Relaxed structures from a DFT study of SiH3(NiPr2) adsorbed on bare CoSi2(111), ending in a Si-Co-Si trilayer

They can include metastable forms and reference structures, such as a clean host or a free molecule. Learned potentials proposed many of the starting structures, and made any amorphous part.

A slab (C6Co27H17NSi55), relaxed in r2SCAN+rVV10 with the first 27 atoms held:
106
Lattice="11.2586 0 0 -5.6293 9.7502 0 0 0 29" pbc="T T F"
Si 0 0 5
Si 3.753 0 5
Si 7.506 0 5
Si -1.876 3.25 5
Si 1.876 3.25 5
Si 5.629 3.25 5
Si -3.753 6.5 5
Si 0 6.5 5
Si 3.753 6.5 5
Co 0 2.167 5.766
Co 3.753 2.167 5.766
Co 7.506 2.167 5.766
Co -1.876 5.417 5.766
Co 1.876 5.417 5.766
Co 5.629 5.417 5.766
Co -3.753 8.667 5.766
Co 0 8.667 5.766
Co 3.753 8.667 5.766
Si 1.876 1.083 6.532
Si 5.629 1.083 6.532
Si 9.382 1.083 6.532
Si 0 4.333 6.532
Si 3.753 4.333 6.532
Si 7.506 4.333 6.532
Si -1.876 7.583 6.532
Si 1.876 7.583 6.532
Si 5.629 7.583 6.532
Si 0.001 2.155 8.033
Si 3.749 2.168 8.039
Si 7.518 2.169 8.039
Si -1.878 5.401 8.044
Si 1.884 5.402 8.045
Si 5.634 5.413 8.04
Si -3.762 8.671 8.042
Si 0.005 8.674 8.049
Si 3.768 8.672 8.042
Co 1.87 1.085 8.837
Co 5.635 1.093 8.841
Co 9.394 1.084 8.84
Co 0.003 4.311 8.84
Co -1.88 7.582 8.841
Co 1.887 7.582 8.843
Co 5.633 7.58 8.849
Co 3.76 4.329 8.852
Co 7.508 4.329 8.853
Si 0.003 6.489 9.542
Si 3.753 0.004 9.593
Si 7.513 0.004 9.602
Si 1.885 3.243 9.642
Si 9.382 3.242 9.646
Si 3.766 6.492 9.639
Si 7.501 6.493 9.639
Si -5.626 9.748 9.647
Si 5.634 3.254 9.65
Si 1.872 1.083 11.127
Si 5.639 1.106 11.136
Si 9.397 1.081 11.132
Si 0.006 4.289 11.133
Si 3.767 4.322 11.145
Si 7.512 4.323 11.147
Si -1.887 7.574 11.147
Si 1.907 7.574 11.146
Si 5.637 7.579 11.143
Co 0.007 6.476 11.804
Co 3.757 0 11.873
Co 1.883 3.235 11.944
Co -3.748 6.498 11.942
Co 3.765 6.497 11.943
Co -5.626 9.748 11.947
Co 1.883 9.746 11.888
Co 5.637 3.249 11.96
Co 9.389 3.235 11.95
Si -1.87 5.408 12.545
Si 1.881 5.409 12.529
Si 0.001 8.661 12.47
Si 0.005 2.158 12.616
Si 3.757 2.15 12.586
Si 7.508 2.153 12.592
Si 5.635 5.414 12.605
Si -3.749 8.675 12.569
Si 3.753 8.67 12.584
H 0.003 8.333 14.179
H 0.256 4.976 14.938
H -2.19 8.053 15.173
H 2.264 6.956 15.455
Si -0.792 8.327 15.55
H -0.564 3.77 15.927
H 2.017 8.656 15.876
C -0.004 4.707 15.964
H -1.767 5.893 16.02
H -0.513 9.704 16.015
C 2.2 7.658 16.289
H 0.922 4.52 16.514
C -0.852 5.793 16.615
N -0.204 7.123 16.585
H 3.171 7.688 16.788
C 1.1 7.256 17.267
H 1.346 6.267 17.659
H -1.792 4.469 18.034
C -1.257 5.42 18.037
H 0.778 9.233 18.098
C 1.011 8.224 18.444
H -1.905 6.182 18.471
H -0.382 5.303 18.681
H 1.964 8.265 18.975
H 0.234 7.915 19.143

A slab (C6Co27H17NSi55), relaxed in r2SCAN+rVV10 with the first 27 atoms held:
106
Lattice="11.2586 0 0 -5.6293 9.7502 0 0 0 29" pbc="T T F"
Si 0 0 5
Si 3.753 0 5
Si 7.506 0 5
Si -1.876 3.25 5
Si 1.876 3.25 5
Si 5.629 3.25 5
Si -3.753 6.5 5
Si 0 6.5 5
Si 3.753 6.5 5
Co 0 2.167 5.766
Co 3.753 2.167 5.766
Co 7.506 2.167 5.766
Co -1.876 5.417 5.766
Co 1.876 5.417 5.766
Co 5.629 5.417 5.766
Co -3.753 8.667 5.766
Co 0 8.667 5.766
Co 3.753 8.667 5.766
Si 1.876 1.083 6.532
Si 5.629 1.083 6.532
Si 9.382 1.083 6.532
Si 0 4.333 6.532
Si 3.753 4.333 6.532
Si 7.506 4.333 6.532
Si -1.876 7.583 6.532
Si 1.876 7.583 6.532
Si 5.629 7.583 6.532
Si 0.006 2.161 8.042
Si 3.756 2.162 8.043
Si 7.512 2.164 8.041
Si -1.874 5.415 8.041
Si 1.881 5.414 8.046
Si 5.638 5.416 8.042
Si -3.749 8.66 8.039
Si 0.003 8.663 8.044
Si 3.763 8.664 8.042
Co 1.881 1.075 8.842
Co 5.632 1.081 8.841
Co 9.39 1.08 8.843
Co 0.003 4.329 8.842
Co 3.76 4.332 8.843
Co 7.512 4.331 8.844
Co -1.874 7.58 8.843
Co 1.883 7.581 8.844
Co 5.637 7.58 8.845
Si -1.873 3.246 9.636
Si 1.881 3.245 9.617
Si 5.636 3.248 9.631
Si -3.748 6.497 9.643
Si 0.004 6.497 9.625
Si 3.76 6.498 9.636
Si -5.625 9.745 9.641
Si -1.872 9.745 9.636
Si 1.882 9.749 9.623
Si 1.886 1.071 11.136
Si 5.639 1.079 11.135
Si 9.394 1.077 11.136
Si 0.011 4.326 11.14
Si 3.765 4.329 11.142
Si 7.518 4.328 11.138
Si -1.869 7.574 11.137
Si 1.89 7.575 11.143
Si 5.641 7.576 11.139
Co -1.866 3.245 11.932
Co 1.887 3.243 11.906
Co 5.64 3.246 11.924
Co -3.743 6.496 11.943
Co 0.011 6.492 11.917
Co 3.761 6.492 11.933
Co -5.619 9.742 11.94
Co -1.869 9.741 11.934
Co 1.886 9.747 11.912
Si 0.006 2.16 12.574
Si 3.761 2.159 12.572
Si 7.512 2.162 12.584
Si -1.87 5.413 12.588
Si 1.88 5.413 12.599
Si 5.638 5.414 12.587
Si -3.747 8.661 12.6
Si 0.007 8.664 12.566
Si 3.758 8.662 12.584
H 3.573 4.17 14.807
H 1.983 7.913 14.966
H 1.023 3.384 15.219
H -0.361 4.448 15.481
H -0.216 7.046 15.59
H 3.754 6.456 15.729
C 3.955 4.344 15.814
H 5.045 4.393 15.762
C 0.37 3.809 15.983
Si 1.192 7.234 16.022
N 1.926 5.697 16.305
H 3.697 3.481 16.432
C 3.396 5.645 16.378
H -0.169 2.996 16.475
C 1.188 4.617 16.986
H 1.169 8.143 17.209
H 1.934 3.951 17.427
H -0.489 5.776 17.752
C 3.92 5.904 17.792
H 5.012 5.919 17.8
C 0.313 5.134 18.128
H 3.56 6.861 18.174
H 3.594 5.119 18.478
H -0.157 4.3 18.652
H 0.902 5.707 18.846

A slab (C6Co27H17NSi55), relaxed in r2SCAN+rVV10 with the first 27 atoms held:
106
Lattice="11.2586 0 0 -5.6293 9.7502 0 0 0 29" pbc="T T F"
Si 0 0 5
Si 3.753 0 5
Si 7.506 0 5
Si -1.876 3.25 5
Si 1.876 3.25 5
Si 5.629 3.25 5
Si -3.753 6.5 5
Si 0 6.5 5
Si 3.753 6.5 5
Co 0 2.167 5.766
Co 3.753 2.167 5.766
Co 7.506 2.167 5.766
Co -1.876 5.417 5.766
Co 1.876 5.417 5.766
Co 5.629 5.417 5.766
Co -3.753 8.667 5.766
Co 0 8.667 5.766
Co 3.753 8.667 5.766
Si 1.876 1.083 6.532
Si 5.629 1.083 6.532
Si 9.382 1.083 6.532
Si 0 4.333 6.532
Si 3.753 4.333 6.532
Si 7.506 4.333 6.532
Si -1.876 7.583 6.532
Si 1.876 7.583 6.532
Si 5.629 7.583 6.532
Si 0.013 2.162 8.022
Si 3.747 2.16 8.02
Si 7.506 2.17 8.034
Si -1.876 5.415 8.034
Si 5.636 5.413 8.033
Si -3.749 8.677 8.021
Si 1.879 5.412 8.057
Si -0.003 8.669 8.058
Si 3.759 8.668 8.058
Co 1.882 1.083 8.81
Co 5.615 1.099 8.837
Co 9.401 1.1 8.834
Co -0.002 4.312 8.837
Co 3.762 4.31 8.835
Co 7.509 4.333 8.835
Co -1.895 7.588 8.839
Co 5.656 7.587 8.834
Co 1.879 7.583 9.006
Si 0.015 0.006 9.626
Si 3.744 0.005 9.633
Si 7.508 0.06 9.573
Si 1.879 3.235 9.632
Si 5.647 3.258 9.637
Si 9.371 3.259 9.635
Si -0.049 6.47 9.578
Si 3.809 6.468 9.568
Si 7.509 6.482 9.638
Si 1.882 1.08 11.073
Si 5.635 1.085 11.122
Si 9.38 1.088 11.118
Si 0 4.336 11.122
Si 3.76 4.332 11.12
Si 7.509 4.333 11.113
Si -1.873 7.578 11.126
Si 5.636 7.576 11.118
Co 0.055 0.03 11.936
Co 3.702 0.03 11.946
Co 1.88 3.186 11.945
Co 5.639 3.256 11.939
Co 9.376 3.254 11.937
Co 7.507 6.49 11.942
Co 0.124 6.569 11.876
Co 3.632 6.566 11.86
Co 1.876 9.611 11.869
Si 7.504 2.092 12.525
Si 1.88 5.242 12.54
Si -1.809 5.454 12.533
Si 5.561 5.456 12.528
Si 3.899 8.749 12.505
Si -0.146 8.753 12.543
Si -0.016 2.178 12.577
Si 3.776 2.178 12.586
Si -3.754 8.645 12.585
Si 1.881 7.581 12.911
H 1.98 7.559 14.609
H 9.382 0.826 14.869
H 5.003 8.068 15.245
H 9.243 2.313 15.806
C 9.436 1.241 15.877
H 4.234 6.601 15.873
C 4.849 7.467 16.144
Si 1.687 7.909 16.128
H 0.402 8.63 16.058
H 10.459 1.112 16.239
H 7.419 0.802 16.384
H 5.819 7.084 16.468
H 1.615 6.535 16.669
C 8.413 0.585 16.793
N 2.899 8.858 16.811
C 4.192 8.287 17.25
H 4.843 9.137 17.465
C 8.469 1.15 18.209
H 8.322 2.231 18.183
H 3.412 6.598 18.367
C 4.032 7.481 18.535
H 9.441 0.961 18.671
H 7.696 0.708 18.839
H 5.006 7.139 18.892
H 3.567 8.083 19.316

A slab (C6Co27H17NSi55), relaxed in r2SCAN+rVV10 with the first 27 atoms held:
106
Lattice="11.2586 0 0 -5.6293 9.7502 0 0 0 29" pbc="T T F"
Si 0 0 5
Si 3.753 0 5
Si 7.506 0 5
Si -1.876 3.25 5
Si 1.876 3.25 5
Si 5.629 3.25 5
Si -3.753 6.5 5
Si 0 6.5 5
Si 3.753 6.5 5
Co 0 2.167 5.766
Co 3.753 2.167 5.766
Co 7.506 2.167 5.766
Co -1.876 5.417 5.766
Co 1.876 5.417 5.766
Co 5.629 5.417 5.766
Co -3.753 8.667 5.766
Co 0 8.667 5.766
Co 3.753 8.667 5.766
Si 1.876 1.083 6.532
Si 5.629 1.083 6.532
Si 9.382 1.083 6.532
Si 0 4.333 6.532
Si 3.753 4.333 6.532
Si 7.506 4.333 6.532
Si -1.876 7.583 6.532
Si 1.876 7.583 6.532
Si 5.629 7.583 6.532
Si 3.767 2.166 8.04
Si 7.511 2.163 8.035
Si -1.875 5.42 8.043
Si 1.883 5.426 8.038
Si 5.629 5.416 8.033
Si 3.742 8.642 8.043
Si -3.744 8.656 8.044
Si 0.008 8.665 8.028
Si -0.004 2.175 8.052
Co 1.879 1.084 8.825
Co 5.65 1.078 8.84
Co 9.378 1.065 8.838
Co 3.761 4.337 8.835
Co 7.509 4.337 8.835
Co -1.856 7.573 8.85
Co 5.633 7.569 8.839
Co 0 4.355 8.865
Co 1.86 7.577 8.877
Si 3.761 0 9.605
Si 9.382 3.246 9.584
Si 1.883 3.254 9.616
Si 5.63 3.251 9.624
Si -3.741 6.496 9.629
Si 3.755 6.499 9.647
Si 5.633 9.738 9.614
Si -0.005 6.499 9.703
Si 1.882 9.741 9.664
Si 9.376 1.049 11.129
Si 1.901 1.079 11.111
Si 5.64 1.101 11.111
Si 3.769 4.329 11.122
Si 7.509 4.331 11.129
Si -1.885 7.568 11.129
Si 5.662 7.555 11.132
Si -0.005 4.377 11.178
Si 1.856 7.561 11.165
Co 3.773 0.004 11.887
Co -1.867 3.236 11.867
Co 5.635 3.244 11.927
Co 1.882 3.26 11.902
Co -3.701 6.469 11.947
Co 3.746 6.507 11.949
Co -5.617 9.728 11.905
Co 1.894 9.741 12.037
Co -0.049 6.508 12.152
Si 0.03 2.135 12.465
Si 7.51 2.2 12.528
Si -0.021 8.716 12.514
Si 3.743 2.167 12.587
Si 1.906 5.398 12.589
Si 5.619 5.412 12.57
Si -3.74 8.673 12.559
Si 3.811 8.651 12.58
Si -1.923 5.288 12.825
H 1.225 9.414 13.454
H 0.081 3.986 14.283
Si -0.503 6.818 14.358
H -1.567 7.811 14.659
H 9.103 2.748 14.879
N -1.394 5.299 14.933
H 7.132 4.851 14.985
H 7.338 6.605 15.059
C -0.489 4.119 15.207
H -0.623 1.976 15.262
H 0.606 7.099 15.312
C -1.26 2.833 15.494
C 7.457 5.678 15.62
H 1.162 5.219 16.142
C -2.374 5.486 16.084
C 0.525 4.355 16.324
H 1.168 3.475 16.382
H -1.536 2.748 16.547
H 6.799 5.717 16.491
H -2.338 4.542 16.625
H -2.214 7.575 16.697
C -1.972 6.581 17.072
H 0.036 4.472 17.293
H -0.911 6.555 17.319
H -2.535 6.429 17.995

The free adsorbate (C6H17NSi), relaxed in r2SCAN+rVV10:
25
C6H17NSi
Si -0.949 1.469 -1.383
H -0.44 1.301 -2.779
H -0.544 2.828 -0.943
H -2.429 1.375 -1.449
C -1.418 -1.43 1.205
C -1.044 -1.015 -0.216
C -0.218 -2.096 -0.917
N -0.398 0.304 -0.25
C 0.883 0.438 0.461
C 2.025 0.82 -0.478
C 0.774 1.418 1.627
H -0.53 -1.564 1.828
H -2.05 -0.673 1.671
H -1.958 -2.379 1.197
H -1.979 -0.905 -0.777
H 0.729 -2.269 -0.401
H 0.003 -1.806 -1.945
H -0.759 -3.044 -0.934
H 1.12 -0.546 0.875
H 1.859 1.81 -0.912
H 2.115 0.103 -1.295
H 2.975 0.856 0.06
H -0.018 1.112 2.312
H 1.714 1.471 2.181
H 0.539 2.42 1.264

A slab (C6Co27H17NSi55), relaxed in rev-vdW-DF2 with the first 27 atoms held:
106
Lattice="11.3464 0 0 -5.6732 9.8263 0 0 0 29.2262" pbc="T T F"
Si 0 0 5.039
Si 3.782 0 5.039
Si 7.564 0 5.039
Si -1.891 3.275 5.039
Si 1.891 3.275 5.039
Si 5.673 3.275 5.039
Si -3.782 6.551 5.039
Si 0 6.551 5.039
Si 3.782 6.551 5.039
Co 0 2.184 5.811
Co 3.782 2.184 5.811
Co 7.565 2.184 5.811
Co -1.891 5.459 5.811
Co 1.891 5.459 5.811
Co 5.673 5.459 5.811
Co -3.782 8.735 5.811
Co 0 8.735 5.811
Co 3.782 8.735 5.811
Si 1.891 1.091 6.583
Si 5.673 1.091 6.583
Si 9.455 1.091 6.583
Si 0 4.367 6.583
Si 3.782 4.367 6.583
Si 7.564 4.367 6.583
Si -1.891 7.642 6.583
Si 1.891 7.642 6.583
Si 5.673 7.642 6.583
Si 0 2.171 8.093
Si 3.778 2.185 8.101
Si 7.577 2.186 8.101
Si -1.892 5.443 8.106
Si 1.898 5.444 8.107
Si 5.678 5.455 8.103
Si -3.791 8.739 8.103
Si 0.007 8.741 8.114
Si 3.799 8.74 8.103
Co 1.884 1.094 8.909
Co 5.68 1.103 8.913
Co 9.466 1.092 8.913
Co 0.003 4.342 8.911
Co 3.789 4.362 8.925
Co 7.568 4.363 8.926
Co -1.894 7.641 8.911
Co 1.905 7.641 8.911
Co 5.679 7.64 8.921
Si 0.005 6.54 9.633
Si 3.783 0.004 9.677
Si 7.572 0.003 9.696
Si 1.899 3.268 9.731
Si 5.679 3.281 9.738
Si 9.456 3.266 9.736
Si 3.797 6.543 9.726
Si 7.56 6.543 9.727
Si -5.671 9.823 9.736
Si 1.886 1.09 11.222
Si 5.684 1.114 11.227
Si 9.467 1.087 11.227
Si 0.006 4.327 11.225
Si 3.796 4.357 11.239
Si 7.572 4.358 11.241
Si -1.9 7.631 11.235
Si 1.925 7.631 11.231
Si 5.683 7.638 11.236
Co 0.01 6.529 11.914
Co 3.786 -0.001 11.973
Co 1.898 3.261 12.049
Co -3.776 6.548 12.047
Co 3.797 6.547 12.046
Co 1.895 9.819 12.002
Co 5.682 3.275 12.064
Co 9.462 3.26 12.057
Co -5.671 9.822 12.053
Si 0.001 8.725 12.603
Si 0.005 2.175 12.748
Si 3.788 2.168 12.721
Si 7.566 2.169 12.733
Si -1.882 5.453 12.687
Si 1.896 5.455 12.671
Si 5.68 5.457 12.745
Si -3.775 8.74 12.709
Si 3.78 8.734 12.726
H -0.089 8.434 14.393
H 0.291 4.986 15.065
H -2.237 8.092 15.464
H 2.271 6.883 15.613
Si -0.812 8.351 15.793
H -0.567 3.745 16.004
C 0.004 4.682 16.083
H -1.763 5.88 16.143
H 2.061 8.597 16.05
H -0.538 9.708 16.345
C 2.225 7.585 16.459
H 0.923 4.466 16.65
C -0.85 5.76 16.754
N -0.197 7.092 16.769
H 3.207 7.589 16.956
C 1.117 7.198 17.444
H 1.35 6.193 17.831
H -1.835 4.395 18.124
C -1.285 5.346 18.163
H 0.854 9.184 18.309
H -1.935 6.11 18.614
C 1.059 8.154 18.638
H -0.415 5.199 18.823
H 2.02 8.158 19.173
H 0.269 7.855 19.341

A slab (C6Co27H17NSi55), relaxed in vdW-DF2 with the first 27 atoms held:
106
Lattice="11.6053 0 0 -5.8027 10.0505 0 0 0 29.8932" pbc="T T F"
Si 0 0 5.154
Si 3.869 0 5.154
Si 7.737 0 5.154
Si -1.934 3.35 5.154
Si 1.934 3.35 5.154
Si 5.802 3.35 5.154
Si -3.869 6.7 5.154
Si 0 6.7 5.154
Si 3.869 6.7 5.154
Co 0 2.234 5.944
Co 3.869 2.234 5.944
Co 7.737 2.234 5.944
Co -1.934 5.584 5.944
Co 1.934 5.584 5.944
Co 5.802 5.584 5.944
Co -3.869 8.934 5.944
Co 0 8.934 5.944
Co 3.869 8.934 5.944
Si 1.934 1.116 6.733
Si 5.802 1.116 6.733
Si 9.671 1.116 6.733
Si 0 4.466 6.733
Si 3.869 4.466 6.733
Si 7.737 4.466 6.733
Si -1.934 7.817 6.733
Si 1.934 7.817 6.733
Si 5.802 7.817 6.733
Si 0.002 2.228 8.28
Si 3.872 2.229 8.281
Si 7.742 2.228 8.28
Si -1.932 5.578 8.283
Si 1.939 5.579 8.283
Si 5.807 5.58 8.281
Si -3.868 8.931 8.281
Si 0.004 8.932 8.283
Si 3.872 8.932 8.28
Co 1.935 1.113 9.124
Co 5.807 1.115 9.126
Co 9.674 1.113 9.126
Co 0.002 4.461 9.124
Co 3.874 4.462 9.126
Co 7.739 4.459 9.125
Co -1.933 7.814 9.121
Co 1.939 7.815 9.124
Co 5.804 7.815 9.123
Si -1.932 3.345 9.97
Si 1.938 3.346 9.966
Si 5.806 3.346 9.974
Si 0.003 6.697 9.955
Si 3.872 6.697 9.966
Si 7.738 6.696 9.958
Si -5.8 10.047 9.972
Si -1.932 10.048 9.962
Si 1.937 10.048 9.97
Si 1.94 1.109 11.499
Si 5.812 1.11 11.502
Si 9.679 1.109 11.501
Si 0.006 4.457 11.501
Si 3.878 4.457 11.502
Si 7.744 4.455 11.501
Si -1.93 7.81 11.499
Si 1.944 7.812 11.5
Si 5.808 7.811 11.498
Co -1.928 3.341 12.328
Co 1.94 3.341 12.322
Co 5.809 3.342 12.333
Co 0.004 6.694 12.307
Co 3.876 6.695 12.322
Co 7.738 6.692 12.309
Co -5.798 10.043 12.331
Co -1.929 10.044 12.316
Co 1.943 10.045 12.328
Si -1.937 5.58 13.043
Si 1.939 5.579 13.034
Si -3.867 8.929 13.047
Si 0.003 8.93 13.042
Si 0.002 2.228 13.057
Si 3.869 2.228 13.057
Si 7.738 2.229 13.063
Si 5.802 5.579 13.055
Si 3.868 8.928 13.062
H 0.141 4.805 15.5
H -2.413 7.708 15.724
H 2.014 6.932 15.878
H 1.63 8.61 16.283
H -0.768 9.377 16.38
H -0.505 3.5 16.51
C -0.028 4.484 16.53
H -1.891 5.512 16.738
C 1.945 7.649 16.699
Si -1.522 8.178 16.812
H 0.944 4.372 17.017
H 2.943 7.777 17.129
N -0.405 6.895 17.185
C -0.931 5.499 17.268
C 0.948 7.153 17.772
H -2.401 8.595 17.944
H 1.319 6.194 18.142
H -1.67 4.053 18.731
C -1.215 5.048 18.722
H 0.573 9.115 18.68
C 0.9 8.116 18.982
H -1.898 5.742 19.217
H -0.294 4.997 19.308
H 1.892 8.216 19.429
H 0.212 7.748 19.747

A slab (C6Co27H17NSi55), relaxed in rev-vdW-DF2 with the first 27 atoms held:
106
Lattice="11.3464 0 0 -5.6732 9.8263 0 0 0 29.2262" pbc="T T F"
Si 0 0 5.039
Si 3.782 0 5.039
Si 7.564 0 5.039
Si -1.891 3.275 5.039
Si 1.891 3.275 5.039
Si 5.673 3.275 5.039
Si -3.782 6.551 5.039
Si 0 6.551 5.039
Si 3.782 6.551 5.039
Co 0 2.184 5.811
Co 3.782 2.184 5.811
Co 7.565 2.184 5.811
Co -1.891 5.459 5.811
Co 1.891 5.459 5.811
Co 5.673 5.459 5.811
Co -3.782 8.735 5.811
Co 0 8.735 5.811
Co 3.782 8.735 5.811
Si 1.891 1.091 6.583
Si 5.673 1.091 6.583
Si 9.455 1.091 6.583
Si 0 4.367 6.583
Si 3.782 4.367 6.583
Si 7.564 4.367 6.583
Si -1.891 7.642 6.583
Si 1.891 7.642 6.583
Si 5.673 7.642 6.583
Si -0.006 2.196 8.113
Si 3.796 2.183 8.104
Si 7.57 2.181 8.095
Si -1.891 5.46 8.101
Si 1.896 5.468 8.1
Si 5.675 5.457 8.093
Si -3.774 8.723 8.107
Si 0.007 8.732 8.09
Si 3.771 8.711 8.106
Co 1.891 1.094 8.896
Co 5.695 1.087 8.912
Co 9.451 1.075 8.91
Co 0 4.392 8.935
Co 3.79 4.372 8.908
Co 7.567 4.369 8.903
Co -1.871 7.631 8.921
Co 5.678 7.627 8.913
Co 1.872 7.636 8.956
Si 3.79 0 9.689
Si 1.896 3.281 9.703
Si 5.676 3.277 9.711
Si 9.457 3.271 9.688
Si -3.771 6.543 9.72
Si 3.784 6.55 9.736
Si 5.676 9.813 9.701
Si -0.005 6.55 9.794
Si 1.899 9.819 9.754
Si 1.914 1.089 11.203
Si 5.689 1.112 11.205
Si 9.449 1.064 11.222
Si 3.801 4.364 11.216
Si 7.567 4.362 11.211
Si -1.902 7.621 11.221
Si 5.707 7.61 11.228
Si -0.006 4.414 11.267
Si 1.866 7.62 11.268
Co 3.803 0.003 11.986
Co -1.88 3.267 11.991
Co 1.897 3.286 12.004
Co 5.679 3.269 12.034
Co -5.659 9.805 12.008
Co -3.728 6.516 12.059
Co 3.773 6.558 12.056
Co 1.914 9.822 12.145
Co -0.057 6.556 12.277
Si 0.027 2.153 12.609
Si -0.022 8.786 12.634
Si 3.77 2.184 12.719
Si 7.575 2.225 12.679
Si 1.915 5.438 12.722
Si 5.667 5.455 12.713
Si -3.769 8.739 12.695
Si 3.845 8.721 12.714
Si -1.947 5.33 12.957
H 1.233 9.491 13.573
H 0.044 4.018 14.381
Si -0.49 6.878 14.507
H -1.567 7.874 14.808
H 9.181 2.812 15.09
N -1.353 5.361 15.137
H 7.222 5.136 15.167
H -3.757 6.871 15.299
H -0.622 2.012 15.431
C -0.459 4.164 15.354
H 0.645 7.198 15.436
C -1.241 2.888 15.679
C 7.624 5.912 15.835
H 1.271 5.246 16.182
C -2.314 5.567 16.294
H 1.307 3.482 16.363
C 0.65 4.365 16.391
H -1.486 2.814 16.75
H 6.963 5.984 16.712
H -2.371 4.592 16.795
H -1.907 7.614 16.968
C -1.816 6.582 17.332
H 0.246 4.447 17.41
H -0.772 6.408 17.624
H -2.438 6.492 18.235

A slab (C6Co27H17NSi55), relaxed in vdW-DF2 with the first 27 atoms held:
106
Lattice="11.6053 0 0 -5.8027 10.0505 0 0 0 29.8932" pbc="T T F"
Si 0 0 5.154
Si 3.869 0 5.154
Si 7.737 0 5.154
Si -1.934 3.35 5.154
Si 1.934 3.35 5.154
Si 5.802 3.35 5.154
Si -3.869 6.7 5.154
Si 0 6.7 5.154
Si 3.869 6.7 5.154
Co 0 2.234 5.944
Co 3.869 2.234 5.944
Co 7.737 2.234 5.944
Co -1.934 5.584 5.944
Co 1.934 5.584 5.944
Co 5.802 5.584 5.944
Co -3.869 8.934 5.944
Co 0 8.934 5.944
Co 3.869 8.934 5.944
Si 1.934 1.116 6.733
Si 5.802 1.116 6.733
Si 9.671 1.116 6.733
Si 0 4.466 6.733
Si 3.869 4.466 6.733
Si 7.737 4.466 6.733
Si -1.934 7.817 6.733
Si 1.934 7.817 6.733
Si 5.802 7.817 6.733
Si 3.886 2.229 8.285
Si 7.742 2.229 8.271
Si -0.006 2.252 8.295
Si -1.938 5.573 8.27
Si 1.944 5.594 8.279
Si 5.809 5.578 8.27
Si -3.853 8.913 8.289
Si 0.003 8.929 8.268
Si 3.855 8.915 8.287
Co 1.936 1.113 9.102
Co 5.824 1.106 9.125
Co 9.667 1.107 9.121
Co 0.004 4.497 9.145
Co 3.88 4.469 9.117
Co 7.738 4.46 9.108
Co -1.907 7.791 9.137
Co 5.805 7.803 9.117
Co 1.915 7.817 9.176
Si -1.931 3.347 9.946
Si 1.943 3.348 9.934
Si -1.929 10.046 9.929
Si 5.805 10.04 9.94
Si 7.751 0.001 10.011
Si 5.808 3.348 9.953
Si 3.873 6.697 9.974
Si 7.739 6.689 9.955
Si 0.005 6.7 10.056
Si 1.959 1.104 11.477
Si 5.821 1.127 11.477
Si 9.66 1.095 11.497
Si 7.734 4.449 11.466
Si 0.015 4.518 11.531
Si 3.906 4.458 11.487
Si -1.945 7.77 11.494
Si 5.819 7.788 11.491
Si 1.902 7.799 11.55
Co 5.817 3.331 12.323
Co -1.906 3.351 12.296
Co 1.948 3.351 12.281
Co -3.851 6.671 12.325
Co 3.852 6.702 12.338
Co -5.788 10.035 12.291
Co -1.91 10.027 12.276
Co 7.763 0.01 12.45
Co -0.022 6.713 12.651
Si 0.027 2.204 12.962
Si 3.858 2.221 13.031
Si 7.772 2.303 13.041
Si 1.968 5.544 13.039
Si -3.87 8.936 13.025
Si 3.943 8.919 13.043
Si -0.024 8.981 12.975
Si -1.976 5.524 13.086
Si 5.794 5.579 13.067
H 1.176 9.697 13.879
H 0.451 4.222 15.124
Si -0.322 6.933 15.067
H -1.364 7.949 15.37
H 0.953 7.47 15.645
H -1.667 2.956 15.788
N -0.866 5.538 16.037
C 0.011 4.327 16.12
H 8.019 5.141 16.123
H -0.135 2.162 16.178
H -3.354 6.894 16.161
C -0.77 3.022 16.406
C -3.251 5.976 16.744
H 1.778 5.378 16.896
H 1.85 3.616 17.052
C 1.189 4.485 17.117
C -1.794 5.759 17.207
H -1.061 2.937 17.456
H 7.691 6.05 17.611
H -1.416 7.869 17.708
H -1.779 4.832 17.781
H 0.827 4.556 18.146
C -1.336 6.884 18.171
H -0.302 6.736 18.487
H -1.968 6.883 19.062
